Relaxed surfaces of Ti2P3 (P63/mmc)

Miller indices refer to the conventional cell with roughly a = 3.5 Å, c = 16.2 Å. A slab's termination, or an adsorbate's site, needn't be the most stable one. Unless it was free, the lattice is the bulk crystal's, which may come from another functional.

A (0001) slab with CO added as an adsorbate (COP18Ti12), relaxed in RPBE with the first 21 atoms held:
32
Lattice="0 6.0838 0 -5.2687 3.0419 0 0 0 28.7856" pbc="T T F"
P 0 0 6.148
P -1.756 3.042 6.148
P -3.512 6.084 6.148
Ti -3.512 2.028 7.446
Ti 0 2.028 7.446
Ti -1.756 5.07 7.446
P -1.756 1.014 9.091
P -3.512 4.056 9.091
P 0 4.056 9.091
Ti -3.512 2.028 10.614
Ti 0 2.028 10.614
Ti -1.756 5.07 10.614
P 0 0 12.069
P -1.756 3.042 12.069
P -3.512 6.084 12.069
P 0 0 14.217
P -1.756 3.042 14.217
P -3.512 6.084 14.217
Ti -1.756 1.014 15.671
Ti -3.512 4.056 15.671
Ti 0 4.056 15.671
P 0 1.976 17.21
P -3.557 2.054 17.209
P -1.712 5.096 17.21
Ti -1.853 1.07 18.784
Ti 0 3.945 18.784
Ti -3.416 4.111 18.784
P -0.001 0.001 20.169
P -1.756 3.042 20.156
P -3.513 6.083 20.156
C -5.262 3.039 21.857
O -5.257 3.038 23.02
